Relaxed structures: I4/mmm TiH2(101) on Fddd TiSi2(001)

7 cells of TiH2(101) on 3 of TiSi2(001), with [31-3] along [010]; the film is strained by +2.6% and −2.1% in the plane and −0.3% along its normal. The learned potential PET-MAD placed the film on the substrate, for up to three pairs of terminations. DFT then relaxed up to 6 Å on each side of the interface, with the rest of the substrate held and the rest of the film rigid, and the same atoms of each slab alone.

The interface (56 H, 36 Si and 46 Ti atoms), relaxed in r2SCAN+rVV10:
138
Lattice="7.1139 4.1312 0 -7.1555 4.1312 0 0 0 34.56" pbc="T T F"
Si -2.375 1.488 6.675
Si 2.381 1.488 6.675
Si -0.024 2.642 6.677
Ti -2.403 4.13 6.653
Ti 2.353 4.13 6.653
Ti 7.11 4.13 6.653
Si -0.018 5.619 6.675
Si -2.423 6.773 6.677
Si 2.333 6.773 6.677
Si 0.021 1.376 8.783
Si -2.422 2.752 8.782
Si 2.334 2.752 8.782
Ti -4.778 4.131 8.756
Ti -0.022 4.131 8.756
Ti 4.735 4.131 8.756
Si -2.378 5.507 8.783
Si 2.378 5.507 8.783
Si -0.065 6.883 8.782
Ti -1.2 2.065 10.891
Ti 3.556 2.065 10.891
Si -3.562 3.47 10.888
Si 1.195 3.47 10.888
Si 5.951 3.47 10.888
Si -5.997 4.792 10.888
Si -1.241 4.792 10.888
Si 3.515 4.792 10.888
Ti 1.157 6.197 10.891
Ti 1.178 2.063 12.987
Si -5.927 3.466 13.019
Si -1.186 3.471 13.027
Si 3.574 3.459 12.985
Si -3.587 4.787 13.016
Si 1.111 4.811 12.993
Si 5.898 4.806 13.023
Ti -1.213 6.201 13.007
Ti 3.531 6.197 13.006
Si -0.027 2.714 15.133
Si 4.719 2.778 15.131
Ti 2.361 4.185 15.066
Si -4.762 5.474 15.082
Si -2.344 1.437 15.164
Ti -2.382 4.145 15.228
Si 0.008 5.555 15.192
Si 2.318 6.856 15.185
Ti -0.047 8.251 15.169
Si 2.363 2.741 17.011
Si 0.14 1.331 17.297
Ti -0.024 4.011 17.265
Ti -4.665 4.188 17.295
Ti 4.657 4.185 17.257
Si 2.242 5.481 17.285
Si -2.425 5.722 17.368
Si -2.408 2.735 17.464
Si 0.033 6.895 17.462
H 0.591 3.407 18.983
H 3.875 3.924 18.991
H -4.471 4.902 19.046
H -0.42 0.329 19.181
H -1.299 5.536 19.304
H 1.744 6.331 19.366
Ti -0.778 2.127 19.55
Ti 2.395 2.67 19.494
Ti -2.703 4.384 19.638
Ti 3.452 5.718 19.576
Ti 0.449 5.135 19.694
Ti -1.673 7.27 19.68
Ti -5.895 3.917 19.751
H -2.37 2.691 20.23
H 0.98 1.59 20.286
H -0.93 3.911 20.331
H 2.122 4.437 20.283
H 5.089 4.948 20.319
H -3.112 6.172 20.299
H -4.158 3.336 20.353
H -0.023 6.821 20.435
H 2.368 2.69 21.532
H -0.694 2.099 21.553
H 5.418 3.254 21.618
H -2.734 4.446 21.584
H 0.342 5.05 21.625
H 3.385 5.644 21.564
H -5.805 3.881 21.655
Ti 1.003 1.542 22.212
Ti -1.017 3.862 22.235
Ti 2.059 4.446 22.208
Ti 5.079 5.033 22.231
Ti -3.112 6.209 22.213
Ti -4.101 3.276 22.251
Ti -0.031 6.817 22.291
H -0.345 0.328 22.867
H -2.396 2.667 22.854
H 0.671 3.279 22.858
H 3.721 3.837 22.857
H -4.466 5.038 22.861
H -1.408 5.614 22.863
H 1.669 6.2 22.867
H 0.966 1.451 24.162
H -4.139 3.222 24.162
H -1.084 3.812 24.162
H 1.97 4.402 24.162
H 5.025 4.992 24.162
H -3.135 6.173 24.162
H -0.08 6.763 24.162
Ti -0.395 0.264 24.772
Ti -2.445 2.624 24.772
Ti 0.61 3.215 24.772
Ti 3.664 3.805 24.772
Ti -4.496 4.985 24.772
Ti -1.441 5.575 24.772
Ti 1.614 6.165 24.772
H -0.753 2.023 25.422
H 2.302 2.613 25.422
H 5.357 3.203 25.422
H -5.858 3.793 25.422
H -2.803 4.384 25.422
H 0.251 4.974 25.422
H 3.306 5.564 25.422
H -2.486 2.593 26.677
H 0.568 3.184 26.677
H 3.623 3.774 26.677
H 6.678 4.364 26.677
H -4.537 4.954 26.677
H -1.482 5.544 26.677
H 1.573 6.134 26.677
Ti -0.79 1.997 27.265
Ti 2.265 2.587 27.265
Ti 5.319 3.177 27.265
Ti -5.895 3.767 27.265
Ti -2.84 4.357 27.265
Ti 0.214 4.948 27.265
Ti 3.269 5.538 27.265
H 0.911 1.406 28.04
H -4.194 3.176 28.04
H -1.139 3.766 28.04
H 1.915 4.356 28.04
H 4.97 4.947 28.04
H -3.19 6.127 28.04
H -0.135 6.717 28.04

The strained slab of I4/mmm TiH2(101) alone (56 H and 28 Ti atoms), relaxed in r2SCAN+rVV10:
84
Lattice="7.1139 4.1312 0 -7.1555 4.1312 0 0 0 22.4" pbc="T T F"
H -0.274 0.453 6.551
H -2.324 2.813 6.551
H 0.731 3.404 6.551
H 3.786 3.994 6.551
H -4.374 5.174 6.551
H -1.32 5.764 6.551
H 1.735 6.354 6.551
Ti -0.618 2.223 7.382
Ti 2.437 2.813 7.382
Ti 5.492 3.403 7.382
Ti -5.723 3.993 7.382
Ti -2.668 4.583 7.382
Ti 0.387 5.173 7.382
Ti 3.442 5.763 7.382
H 1.077 1.624 7.98
H -4.029 3.394 7.98
H -0.974 3.984 7.98
H 2.081 4.575 7.98
H 5.136 5.165 7.98
H -3.024 6.345 7.98
H 0.031 6.935 7.98
H -0.655 2.191 9.26
H 2.4 2.781 9.26
H 5.455 3.371 9.26
H -5.76 3.961 9.26
H -2.705 4.551 9.26
H 0.35 5.142 9.26
H 3.404 5.732 9.26
Ti 1.041 1.593 9.934
Ti -4.064 3.364 9.934
Ti -1.01 3.954 9.934
Ti 2.045 4.544 9.934
Ti 5.1 5.134 9.934
Ti -3.06 6.315 9.934
Ti -0.005 6.905 9.934
H -0.322 0.401 10.549
H -2.373 2.761 10.549
H 0.682 3.351 10.549
H 3.737 3.942 10.549
H -4.423 5.122 10.549
H -1.368 5.712 10.549
H 1.687 6.302 10.549
H 0.998 1.536 11.844
H -4.108 3.306 11.844
H -1.053 3.896 11.844
H 2.002 4.486 11.844
H 5.057 5.077 11.844
H -3.103 6.257 11.844
H -0.049 6.847 11.844
Ti -0.363 0.348 12.454
Ti -2.414 2.709 12.454
Ti 0.641 3.299 12.454
Ti 3.696 3.889 12.454
Ti -4.464 5.069 12.454
Ti -1.409 5.66 12.454
Ti 1.645 6.25 12.454
H -0.721 2.107 13.103
H 2.333 2.697 13.103
H 5.388 3.288 13.103
H -5.827 3.878 13.103
H -2.772 4.468 13.103
H 0.283 5.058 13.103
H 3.338 5.648 13.103
H -0.405 0.317 14.359
H -2.455 2.678 14.359
H 0.6 3.268 14.359
H 3.655 3.858 14.359
H -4.505 5.038 14.359
H -1.451 5.628 14.359
H 1.604 6.219 14.359
Ti -0.759 2.081 14.947
Ti 2.296 2.671 14.947
Ti 5.351 3.261 14.947
Ti -5.864 3.852 14.947
Ti -2.809 4.442 14.947
Ti 0.246 5.032 14.947
Ti 3.301 5.622 14.947
H 0.942 1.49 15.722
H -4.163 3.26 15.722
H -1.108 3.851 15.722
H 1.947 4.441 15.722
H 5.002 5.031 15.722
H -3.158 6.211 15.722
H -0.104 6.801 15.722
